Relaxed structures from a DFT study of these cases:
- an O vacancy with added N near the interface of amorphous Al2O3 on amorphous InGaZnO4
- an O vacancy near the interface of amorphous Al2O3 on amorphous InGaZnO4

They can include metastable forms and reference structures, such as a clean host or a free molecule. Learned potentials proposed many of the starting structures, and made any amorphous part.

A periodic cell (Al52Ga20In20NO157Zn20, charge +3, net moment 2 μB), relaxed in r2SCAN:
270
Lattice="11 0 0 0 11 0 0 0 25.6374" pbc="T T T"
O 7.559 9.481 0.217
O 0.282 9.917 0.219
Ga 8.295 3.695 0.289
In 2.569 3.934 0.491
Zn 6.925 0.258 0.618
O 5.679 7.197 0.644
Zn 3.556 0.524 0.655
Ga 5.694 5.305 1.038
O 8.989 5.28 1.012
In 9.406 9.078 0.993
In 10.947 6.133 1.122
In 3.576 7.497 1.085
O 1.4 7.71 1.139
O 5.87 3.217 1.171
O 3.845 5.359 1.366
Zn 10.938 2.915 1.628
O 0.412 0.987 1.729
O 3.132 2.175 1.67
O 9.038 2.637 1.659
O 3.272 9.884 1.687
Zn 1.406 9.618 1.837
O 0.907 4.487 2.166
O 5.795 0.255 2.321
O 8.781 10.57 2.438
Ga 5.692 2.088 2.538
O 9.578 7.521 2.485
O 6.382 5.62 2.824
Zn 8.397 5.778 2.813
Ga 10.334 0.341 3.032
O 4.263 7.741 3.116
Ga 2.82 2.042 3.45
Zn 8.75 2.87 3.545
O 0.308 9.727 3.474
In 4.142 9.919 3.566
O 0.97 6.731 3.741
Zn 4.909 4.749 3.849
O 7.047 1.998 3.863
O 4.569 2.718 3.891
Ga 10.616 7.966 3.945
Ga 1.273 4.891 3.962
In 7.333 10.844 3.968
O 9.252 4.588 4.202
Zn 2.797 7.141 4.234
O 1.575 3.028 4.304
In 5.982 7.387 4.305
O 2.839 0.472 4.449
O 10.017 1.448 4.47
O 3.151 5.218 4.547
O 5.88 9.509 4.594
O 7.869 7.06 5.031
O 2.824 8.876 5.1
Zn 1.375 10.139 5.072
Ga 5.864 2.573 5.444
O 6.161 4.4 5.409
Zn 0.154 2.87 5.61
O 8.432 10.104 5.612
O 10.547 8.168 5.748
O 0.808 4.896 5.913
In 8.205 5.15 5.878
O 5.001 6.904 6.143
O 7.044 1.449 6.34
In 9.575 0.556 6.449
In 2.776 4.097 6.364
Zn 2.928 0.982 6.512
O 4.287 2.417 6.537
Zn 0.248 6.562 6.697
In 8.611 8.261 6.674
O 0.55 10.73 6.71
In 3.763 8.347 6.881
O 9.808 2.606 7.019
O 1.588 2.421 7.07
O 4.218 10.518 7.169
Zn 5.564 5.475 7.372
O 9.371 6.321 7.398
O 1.656 7.744 7.595
In 6.416 10.887 7.605
O 7.346 4.549 7.715
O 7.015 8.892 7.904
Ga 0.678 9.318 7.89
O 3.95 4.532 8.032
In 7.944 2.605 8.141
O 8.438 0.485 8.358
Ga 4.357 2.728 8.497
O 6.042 1.911 8.722
In 0.208 2.887 8.669
O 10.023 9.044 8.711
Zn 8.488 5.487 9.014
O 4.076 8.436 8.953
Ga 3.781 10.391 9.016
O 3.304 1.266 9.205
O 1.887 9.896 9.243
O 5.882 6.159 9.326
O 9.271 3.635 9.569
Zn 2.271 7.761 9.604
In 6.138 8.2 9.653
O 1.612 3.733 9.94
O 5.515 10.401 9.853
O 10.794 1.268 9.964
Zn 1.559 0.552 10.139
In 9.286 10.866 10.144
Ga 9.949 7.85 10.186
O 8.354 6.914 10.332
O 0.545 6.995 10.347
O 4.552 3.403 10.374
Ga 4.729 5.248 10.413
Zn 5.971 1.381 10.505
O 3.226 6.402 10.719
Ga 2.899 2.895 11.096
O 7.902 1.106 11.298
In 1.305 5.33 11.327
O 9.772 9.286 11.412
In 9.354 2.837 11.562
O 2.243 1.32 11.759
O 3.157 9.147 11.775
Zn 4.67 10.303 11.859
Zn 7.554 6.08 12.031
Ga 4.179 7.436 12.031
O 5.769 8.517 11.995
O 5.387 5.829 12.146
O 5.3 1.027 12.249
O 10.78 4.23 12.257
O 2.75 4.187 12.395
O 7.946 4.234 12.447
O 10.215 1.286 12.862
Ga 6.962 0.913 12.979
Ga 1.056 1.223 13.145
O 8.264 7.619 13.239
Ga 9.792 8.763 13.189
Ga 2.209 9.016 13.364
Zn 3.95 5.074 13.502
O 0.539 8.037 13.47
O 3.228 7.209 13.571
Ga 6.691 8.457 13.699
Al 0.125 4.01 13.955
O 6.731 10.308 14.031
O 1.491 10.661 13.963
O 7.812 2.073 14.096
Al 7.991 3.879 14.161
O 1.15 5.361 14.346
O 1.021 2.571 14.37
O 9.628 9.871 14.618
In 9.504 0.972 14.914
O 5.286 2.565 14.89
O 9.61 3.87 14.885
Al 0.709 6.965 14.879
O 3.188 9.206 15.034
O 7.373 5.327 15.06
O 5.776 7.644 15.163
N 5.305 1.418 15.312
O 4.184 5.665 15.321
Al 3.726 7.515 15.372
O 10.197 7.156 15.712
Al 2.057 10.401 15.708
Al 6.383 10.961 15.689
O 2.927 3.491 15.864
Al 2.143 5.08 15.948
Al 5.845 5.782 15.905
O 2.051 6.909 16.042
Al 8.563 6.465 16.143
Al 1.389 2.493 16.163
Al 9.887 8.951 16.173
O 7.989 0.224 16.336
O 2.27 0.994 16.325
O 8.215 8.295 16.27
O 0.568 9.592 16.372
O 10.574 1.862 16.498
O 0.625 4.234 16.6
O 5.577 9.788 16.707
Al 9.857 3.563 16.763
Al 6.597 8.313 16.926
O 5.644 4.364 17.064
O 8.037 2.766 17.203
Al 4.033 3.669 17.2
O 8.915 5.085 17.223
O 6.843 6.515 17.284
O 4.137 7.655 17.284
O 2.801 10.127 17.639
Al 7.294 4.257 17.691
Al 7.912 1.137 17.846
O 2.788 5.064 17.803
Al 4.29 9.321 17.851
O 4.219 2.195 18.085
O 1.542 2.503 18.141
Al 1.057 9.545 18.096
Al 2.654 1.036 18.174
Al 2.808 6.839 18.23
Al 1.121 4.261 18.525
O 10.21 9.061 18.473
O 6.432 0.547 18.627
O 10.25 3.435 18.606
O 1.447 7.912 18.575
O 6.801 8.56 18.698
O 0.908 0.155 18.85
O 9.343 0.784 18.803
Al 10.899 1.753 18.764
O 0.158 5.723 18.833
Al 7.264 6.837 19.148
Al 9.48 5.03 19.244
O 8.997 6.836 19.305
Al 10.756 7.402 19.253
O 7.505 4.754 19.358
Al 5.115 1.542 19.511
O 4.592 9.333 19.63
Al 9.504 10.238 19.649
Al 6.398 9.99 19.829
O 3.389 0.806 19.864
O 3.499 6.715 19.879
O 1.887 4.231 20.272
O 5.99 6.409 20.311
O 0.473 1.86 20.51
O 6.022 2.821 20.457
O 8.02 10.176 20.518
Al 0.996 0.143 20.749
Al 4.863 7.749 20.727
Al 6.18 4.643 20.791
O 2.09 9.715 20.837
O 5.607 0.369 20.902
O 9.799 4.726 20.963
Al 2.96 5.463 20.996
O 0.126 7.451 20.985
Al 3.776 10.418 20.965
O 10.474 10.294 21.076
Al 1.333 3.015 21.449
O 6.221 8.785 21.454
O 4.393 4.581 21.608
Al 6.62 1.679 21.822
Al 0.089 5.772 21.829
Al 1.68 8.143 21.757
O 3.642 8.235 21.989
O 1.866 6.269 22.124
Al 7.612 9.618 22.15
O 8.283 2.346 22.232
O 7.21 4.87 22.299
Al 8.886 4.189 22.394
O 2.717 2.44 22.466
O 1.025 0.398 22.555
O 0.493 3.984 22.63
O 3.881 10.919 22.756
Al 4.146 3.385 22.904
Al 10.625 10.2 22.877
O 7.026 0.114 23.028
O 9.073 9.061 23.005
O 5.619 2.415 23.124
O 9.826 5.918 23.12
Al 2.488 0.851 23.299
O 0.779 8.806 23.267
O 5.04 6.438 23.607
Al 4.16 7.909 23.627
Al 6.592 5.756 23.707
Al 5.369 10.834 23.726
Al 8.712 1.698 23.843
Al 9.293 7.441 23.765
O 10.012 0.523 24.182
O 9.332 3.519 24.189
O 7.597 7.151 24.211
O 5.376 9.128 24.23
Al 0.112 3.954 24.316
O 4.053 3.481 24.68
O 2.858 8.07 24.784
O 2.159 0.561 24.966
Al 5.716 2.664 25.004
Al 1.067 8.387 25.002
O 6.68 4.59 25.084
O 5.201 0.818 25.217
O 7.515 1.955 25.166
O 1.028 5.163 25.196
O 10.285 7.657 25.229
Al 6.555 8.218 25.187
O 0.59 2.601 25.357
Al 0.45 0.759 25.482

A periodic cell (Al52Ga20In20NO157Zn20, charge +4, net moment 1 μB), relaxed in r2SCAN:
270
Lattice="11 0 0 0 11 0 0 0 25.6374" pbc="T T T"
O 7.555 9.483 0.221
O 0.28 9.918 0.219
Ga 8.294 3.689 0.292
In 2.573 3.94 0.488
Zn 6.918 0.264 0.604
O 5.661 7.193 0.619
Zn 3.559 0.526 0.652
Ga 5.702 5.307 1.025
O 8.986 5.279 1
In 9.407 9.077 0.984
In 10.942 6.134 1.109
In 3.569 7.489 1.09
O 1.397 7.71 1.143
O 5.888 3.224 1.165
O 3.854 5.349 1.388
Zn 10.946 2.93 1.634
O 0.42 0.998 1.727
O 3.153 2.181 1.668
O 9.047 2.636 1.664
O 3.267 9.886 1.68
Zn 1.402 9.618 1.836
O 0.91 4.511 2.163
O 5.783 0.265 2.305
Ga 5.664 2.099 2.529
O 9.579 7.523 2.476
O 8.786 10.555 2.452
O 6.386 5.643 2.806
Zn 8.395 5.782 2.799
Ga 10.335 0.354 3.021
O 4.248 7.745 3.119
Ga 2.811 2.069 3.445
Zn 8.736 2.877 3.546
O 0.309 9.743 3.474
In 4.128 9.931 3.555
Zn 4.882 4.781 3.802
O 0.961 6.751 3.778
O 7.026 2.005 3.854
O 4.559 2.754 3.885
Ga 10.606 7.985 3.937
In 7.314 10.849 3.93
Ga 1.27 4.91 3.967
O 9.245 4.598 4.197
O 1.541 3.04 4.276
Zn 2.789 7.163 4.255
In 5.972 7.393 4.297
O 2.841 0.501 4.45
O 9.999 1.445 4.464
O 3.143 5.235 4.557
O 5.863 9.524 4.585
O 7.861 7.095 5.025
O 2.815 8.912 5.1
Zn 1.364 10.176 5.074
Ga 5.876 2.645 5.425
O 6.152 4.471 5.383
Zn 0.166 2.893 5.613
O 10.505 8.225 5.738
O 8.265 10.185 5.725
O 0.816 4.921 5.932
In 8.202 5.179 5.867
O 4.995 6.951 6.148
In 9.568 0.594 6.432
O 7.09 1.591 6.352
In 2.788 4.147 6.394
Zn 2.974 1.03 6.47
O 4.314 2.472 6.54
Zn 0.239 6.606 6.675
In 8.581 8.28 6.671
O 0.516 10.752 6.707
In 3.762 8.401 6.873
O 9.831 2.636 7.018
O 1.619 2.438 7.06
O 4.267 10.575 7.168
Zn 5.575 5.526 7.364
O 9.366 6.361 7.386
In 6.492 10.91 7.466
O 1.641 7.784 7.59
O 7.344 4.59 7.711
O 7.024 8.934 7.943
Ga 0.672 9.355 7.897
In 7.948 2.646 8.141
O 3.98 4.57 8.058
O 8.459 0.525 8.353
Ga 4.399 2.756 8.498
O 6.059 1.899 8.727
In 0.223 2.899 8.652
O 10.039 9.081 8.769
O 4.059 8.484 8.939
Zn 8.495 5.529 9.002
Ga 3.798 10.457 9.007
O 3.32 1.328 9.248
O 1.898 9.96 9.222
O 5.909 6.22 9.329
O 9.29 3.673 9.547
Zn 2.278 7.793 9.595
In 6.099 8.262 9.659
O 1.625 3.747 9.921
O 5.467 10.414 9.939
O 10.776 1.324 10.03
In 9.303 10.851 10.112
Zn 1.548 0.579 10.152
Ga 9.974 7.867 10.236
O 4.589 3.432 10.382
Ga 4.751 5.278 10.387
O 8.41 6.894 10.376
O 0.583 7.033 10.374
Zn 5.978 1.374 10.508
O 3.25 6.426 10.71
Ga 2.919 2.898 11.06
O 7.937 1.101 11.304
In 1.324 5.337 11.306
In 9.41 2.846 11.507
O 9.778 9.31 11.455
O 2.239 1.339 11.774
O 3.14 9.163 11.783
Zn 4.643 10.34 11.861
Zn 7.576 6.061 12.026
Ga 4.182 7.472 12.017
O 5.76 8.554 12.031
O 5.411 5.858 12.137
O 5.335 1.048 12.288
O 10.811 4.233 12.254
O 2.757 4.184 12.379
O 7.978 4.199 12.442
O 10.188 1.342 12.934
Ga 7.029 0.911 12.951
Ga 1.047 1.231 13.154
Ga 9.789 8.779 13.231
O 8.265 7.624 13.271
Zn 3.936 5.154 13.436
Ga 2.191 9.012 13.362
O 0.533 8.04 13.509
O 3.239 7.209 13.564
Ga 6.68 8.443 13.704
Al 0.159 4 13.947
O 1.482 10.664 13.965
O 6.712 10.328 14.064
O 7.648 2.076 14.221
Al 8.021 3.864 14.152
O 1.077 2.579 14.38
O 1.167 5.363 14.356
O 4.655 2 14.676
O 9.602 9.883 14.668
In 9.499 0.999 14.947
O 9.636 3.817 14.878
Al 0.71 6.959 14.913
O 7.388 5.309 15.04
O 3.189 9.203 15.029
O 5.767 7.616 15.168
N 4.895 1.053 15.262
O 4.165 5.65 15.304
Al 3.729 7.513 15.371
O 10.195 7.162 15.74
Al 2.046 10.384 15.705
Al 6.48 10.839 15.751
O 2.994 3.459 15.887
Al 2.203 5.067 15.922
Al 5.842 5.743 15.863
Al 8.567 6.459 16.136
O 2.068 6.897 16.063
Al 1.418 2.484 16.174
Al 9.875 8.95 16.231
O 2.301 0.978 16.317
O 8.185 8.28 16.291
O 8.022 0.244 16.384
O 0.575 9.581 16.375
O 10.606 1.854 16.518
O 0.675 4.221 16.595
O 5.593 9.74 16.737
Al 9.89 3.561 16.764
O 5.66 4.277 16.97
Al 6.565 8.228 16.957
O 8.058 2.767 17.223
O 8.941 5.077 17.202
Al 4.03 3.675 17.278
O 6.831 6.438 17.28
O 4.153 7.637 17.288
O 2.813 10.113 17.639
Al 7.305 4.274 17.662
O 2.827 5.048 17.813
Al 7.929 1.158 17.899
Al 4.29 9.296 17.876
O 4.264 2.139 18.046
O 1.582 2.493 18.14
Al 1.068 9.538 18.096
Al 2.663 1.005 18.185
Al 2.809 6.83 18.232
O 10.201 9.058 18.443
Al 1.135 4.25 18.529
O 6.442 0.52 18.615
O 10.284 3.432 18.6
O 1.45 7.909 18.575
O 6.788 8.498 18.715
O 0.924 0.149 18.842
O 9.363 0.786 18.828
Al 10.92 1.746 18.763
O 0.178 5.717 18.819
Al 9.499 5.02 19.239
Al 7.272 6.787 19.177
Al 10.764 7.391 19.247
O 7.506 4.753 19.34
O 9.008 6.82 19.29
Al 5.134 1.509 19.517
O 4.596 9.316 19.64
Al 9.511 10.226 19.651
Al 6.402 9.946 19.843
O 3.41 0.794 19.861
O 3.502 6.706 19.88
O 1.896 4.222 20.268
O 5.986 6.379 20.327
O 6.035 2.8 20.445
O 0.49 1.854 20.503
O 8.026 10.148 20.511
Al 4.869 7.727 20.745
Al 0.999 0.137 20.754
Al 6.177 4.618 20.803
O 2.091 9.71 20.825
O 5.624 0.347 20.898
O 9.806 4.719 20.956
Al 2.963 5.455 21
O 0.127 7.447 20.977
Al 3.778 10.398 20.975
O 10.482 10.281 21.072
Al 1.337 3.011 21.452
O 6.232 8.765 21.454
O 4.393 4.559 21.598
Al 6.632 1.663 21.828
Al 0.091 5.77 21.831
Al 1.681 8.141 21.757
O 3.643 8.246 21.988
O 1.869 6.268 22.12
O 8.292 2.338 22.23
Al 7.617 9.608 22.155
O 7.217 4.858 22.294
Al 8.894 4.186 22.394
O 2.716 2.435 22.469
O 1.027 0.394 22.553
O 0.494 3.985 22.626
O 3.883 10.92 22.752
Al 4.147 3.376 22.905
Al 10.628 10.197 22.881
O 7.026 0.105 23.023
O 9.08 9.06 23.006
O 5.623 2.41 23.116
O 9.822 5.916 23.112
Al 2.489 0.847 23.301
O 0.784 8.804 23.265
O 5.041 6.437 23.563
Al 4.16 7.906 23.628
Al 6.593 5.758 23.695
Al 5.369 10.834 23.725
Al 8.729 1.706 23.845
Al 9.293 7.437 23.763
O 10.021 0.524 24.182
O 9.341 3.518 24.187
O 7.594 7.155 24.206
O 5.375 9.128 24.225
Al 0.12 3.953 24.316
O 4.059 3.486 24.678
O 2.858 8.058 24.784
O 2.161 0.557 24.966
Al 5.723 2.671 24.997
Al 1.07 8.385 25.002
O 6.68 4.59 25.07
O 5.202 0.824 25.21
O 7.522 1.956 25.16
O 1.036 5.168 25.187
O 10.288 7.656 25.223
Al 6.554 8.222 25.184
O 0.6 2.606 25.36
Al 0.454 0.763 25.485

A periodic cell (Al52Ga20In20NO157Zn20, charge +4, net moment 1 μB), relaxed in r2SCAN:
270
Lattice="11 0 0 0 11 0 0 0 25.6374" pbc="T T T"
O 7.569 9.481 0.216
O 0.295 9.913 0.215
Ga 8.311 3.685 0.294
In 2.585 3.931 0.496
Zn 6.932 0.262 0.599
O 5.681 7.19 0.629
Zn 3.577 0.52 0.653
Ga 5.714 5.299 1.028
O 9.002 5.274 1.004
In 9.42 9.072 0.981
In 10.958 6.128 1.104
In 3.582 7.481 1.083
O 1.412 7.705 1.139
O 5.9 3.215 1.168
O 3.868 5.342 1.391
Zn 10.961 2.924 1.64
O 0.43 0.99 1.727
O 3.172 2.17 1.679
O 9.062 2.629 1.665
O 3.281 9.882 1.681
Zn 1.416 9.612 1.833
O 0.931 4.508 2.155
O 5.797 0.26 2.299
Ga 5.666 2.091 2.533
O 9.594 7.518 2.472
O 8.801 10.542 2.453
O 6.397 5.626 2.81
Zn 8.411 5.774 2.802
Ga 10.348 0.343 3.022
O 4.249 7.728 3.115
Ga 2.814 2.054 3.456
Zn 8.741 2.858 3.547
O 0.326 9.735 3.475
In 4.129 9.916 3.562
Zn 4.886 4.766 3.806
O 0.964 6.731 3.781
O 7.029 1.994 3.864
O 4.563 2.74 3.897
Ga 10.621 7.978 3.933
In 7.321 10.837 3.921
Ga 1.276 4.888 3.969
O 1.511 3.014 4.248
O 9.261 4.58 4.193
Zn 2.794 7.139 4.246
In 5.981 7.374 4.283
O 2.854 0.492 4.469
O 9.994 1.422 4.47
O 3.145 5.207 4.569
O 5.876 9.502 4.564
O 7.869 7.069 5.016
O 2.811 8.892 5.092
Zn 1.376 10.176 5.083
Ga 5.874 2.634 5.435
O 6.156 4.46 5.388
Zn 0.172 2.879 5.618
O 10.502 8.216 5.734
O 8.245 10.179 5.741
O 0.827 4.907 5.937
In 8.219 5.154 5.863
O 4.994 6.926 6.129
In 9.568 0.579 6.439
O 7.076 1.582 6.374
In 2.797 4.148 6.431
Zn 2.989 1.027 6.509
O 4.319 2.48 6.562
Zn 0.242 6.594 6.668
In 8.58 8.256 6.659
O 0.514 10.738 6.712
In 3.759 8.371 6.86
O 9.825 2.626 7.015
O 1.615 2.44 7.058
O 4.297 10.539 7.137
Zn 5.593 5.501 7.338
O 9.374 6.343 7.382
In 6.512 10.871 7.452
O 1.633 7.769 7.584
O 7.36 4.563 7.702
O 7.035 8.898 7.941
Ga 0.665 9.341 7.903
O 4.005 4.558 8.104
In 7.945 2.62 8.155
O 8.463 0.503 8.363
Ga 4.412 2.723 8.534
In 0.211 2.887 8.651
O 6.071 1.892 8.783
O 10.038 9.07 8.79
O 4.059 8.454 8.922
Zn 8.503 5.502 8.992
Ga 3.811 10.424 8.974
O 3.299 1.279 9.148
O 1.904 9.934 9.217
O 5.918 6.196 9.297
O 9.286 3.641 9.565
Zn 2.262 7.802 9.592
In 6.095 8.232 9.649
O 1.588 3.764 9.928
O 5.463 10.383 9.922
O 10.804 1.297 10.012
Zn 1.588 0.587 10.117
In 9.328 10.831 10.126
Ga 4.712 5.262 10.3
Ga 9.948 7.854 10.252
O 4.54 3.414 10.414
O 8.406 6.848 10.379
O 0.569 7.055 10.391
Zn 6.062 1.277 10.539
O 3.217 6.396 10.67
Ga 2.869 2.957 11.09
O 7.968 1.026 11.346
In 1.271 5.36 11.316
In 9.411 2.804 11.527
O 9.737 9.275 11.486
O 2.295 1.344 11.749
O 3.1 9.127 11.771
Zn 4.594 10.3 11.848
Zn 7.589 5.961 11.995
Ga 4.137 7.423 11.983
O 5.728 8.498 11.96
O 5.387 5.832 12.086
O 5.403 0.922 12.313
O 10.764 4.258 12.272
O 7.938 4.111 12.447
O 2.661 4.212 12.425
O 10.261 1.31 12.89
Ga 7.069 0.761 13.03
Ga 1.111 1.25 13.137
O 8.28 7.52 13.283
Ga 9.758 8.747 13.263
Zn 4.004 5.079 13.402
Ga 2.165 8.984 13.366
O 3.214 7.185 13.542
O 0.5 8.045 13.597
Ga 6.649 8.305 13.589
Al 0.15 4.034 13.959
O 6.87 10.144 14.039
O 1.504 10.673 13.95
N 5.259 3.314 14.092
O 7.766 1.966 14.219
Al 7.998 3.78 14.163
O 4.789 2.298 14.3
O 1.063 2.595 14.378
O 1.087 5.429 14.429
O 9.57 9.875 14.689
In 9.625 1.028 14.925
O 9.629 3.783 14.882
O 7.399 5.283 15.006
Al 0.646 7.016 15.047
O 3.187 9.189 15.016
O 5.726 7.539 15.094
O 4.122 5.648 15.311
Al 3.737 7.505 15.312
Al 2.082 10.412 15.682
Al 5.83 5.679 15.788
Al 7.177 10.09 15.778
O 2.988 3.473 15.884
Al 2.215 5.084 15.921
O 10.094 7.266 15.865
Al 8.5 6.45 16.131
O 2.087 6.93 16.124
Al 1.441 2.502 16.174
O 7.973 8.47 16.232
O 2.324 0.999 16.31
Al 9.846 9.068 16.349
O 0.597 9.612 16.358
O 8.325 0.137 16.491
O 10.651 1.867 16.544
O 0.685 4.236 16.61
O 5.698 9.751 16.693
Al 9.908 3.561 16.764
O 5.666 4.269 16.943
Al 6.326 8.082 17.023
O 8.056 2.744 17.204
O 8.944 5.067 17.183
O 6.877 6.399 17.212
Al 4.033 3.67 17.266
O 4.275 7.697 17.279
Al 7.312 4.254 17.65
O 2.838 10.137 17.618
O 2.854 5.073 17.809
Al 4.359 9.418 17.83
Al 7.945 1.141 17.897
O 4.28 2.168 18.078
O 1.604 2.512 18.149
Al 1.107 9.572 18.07
Al 2.696 1.044 18.175
Al 2.839 6.874 18.185
O 10.17 9.094 18.375
Al 1.163 4.27 18.52
O 6.472 0.496 18.634
O 10.294 3.447 18.6
O 1.461 7.944 18.562
O 6.75 8.424 18.735
O 0.93 0.157 18.84
Al 10.937 1.765 18.768
O 0.198 5.734 18.803
O 9.366 0.843 18.891
Al 9.525 5.028 19.219
Al 7.3 6.761 19.227
Al 10.786 7.404 19.226
O 7.509 4.775 19.323
O 9.033 6.833 19.26
Al 5.161 1.513 19.517
O 4.61 9.352 19.615
Al 9.53 10.259 19.645
O 3.522 6.728 19.844
Al 6.417 9.943 19.839
O 3.424 0.803 19.858
O 1.908 4.239 20.262
O 6.064 2.805 20.447
O 5.995 6.37 20.357
O 0.517 1.861 20.505
O 8.048 10.104 20.495
Al 4.88 7.743 20.715
Al 1.022 0.144 20.751
Al 6.177 4.611 20.821
O 2.116 9.719 20.826
O 5.64 0.355 20.906
O 9.811 4.739 20.941
Al 2.982 5.475 20.974
O 0.14 7.463 20.956
Al 3.801 10.418 20.967
O 10.507 10.276 21.061
Al 1.358 3.025 21.448
O 6.232 8.775 21.449
O 4.396 4.562 21.594
Al 1.697 8.15 21.747
Al 6.649 1.667 21.833
Al 0.102 5.783 21.815
O 3.66 8.23 21.976
O 1.879 6.277 22.097
Al 7.629 9.605 22.149
O 8.313 2.339 22.232
O 7.234 4.854 22.299
Al 8.918 4.191 22.39
O 2.727 2.441 22.474
O 1.041 0.392 22.552
O 0.494 3.99 22.616
O 3.896 10.921 22.75
Al 4.156 3.384 22.91
Al 10.644 10.196 22.875
O 7.04 0.102 23.019
O 9.093 9.06 23.001
O 5.638 2.423 23.115
O 9.834 5.925 23.097
Al 2.502 0.848 23.301
O 0.797 8.801 23.258
O 5.052 6.422 23.584
Al 4.175 7.894 23.619
Al 6.61 5.751 23.702
Al 5.383 10.825 23.721
Al 8.75 1.71 23.847
Al 9.305 7.44 23.761
O 10.037 0.523 24.18
O 9.359 3.522 24.189
O 7.607 7.153 24.205
O 5.388 9.119 24.22
Al 0.14 3.949 24.312
O 4.071 3.482 24.684
O 2.872 8.053 24.776
O 2.177 0.555 24.967
Al 5.737 2.668 24.998
Al 1.084 8.381 24.997
O 6.697 4.585 25.077
O 5.217 0.819 25.203
O 7.538 1.954 25.158
O 1.053 5.165 25.181
O 10.302 7.652 25.218
Al 6.566 8.217 25.185
O 0.617 2.602 25.361
Al 0.469 0.758 25.485
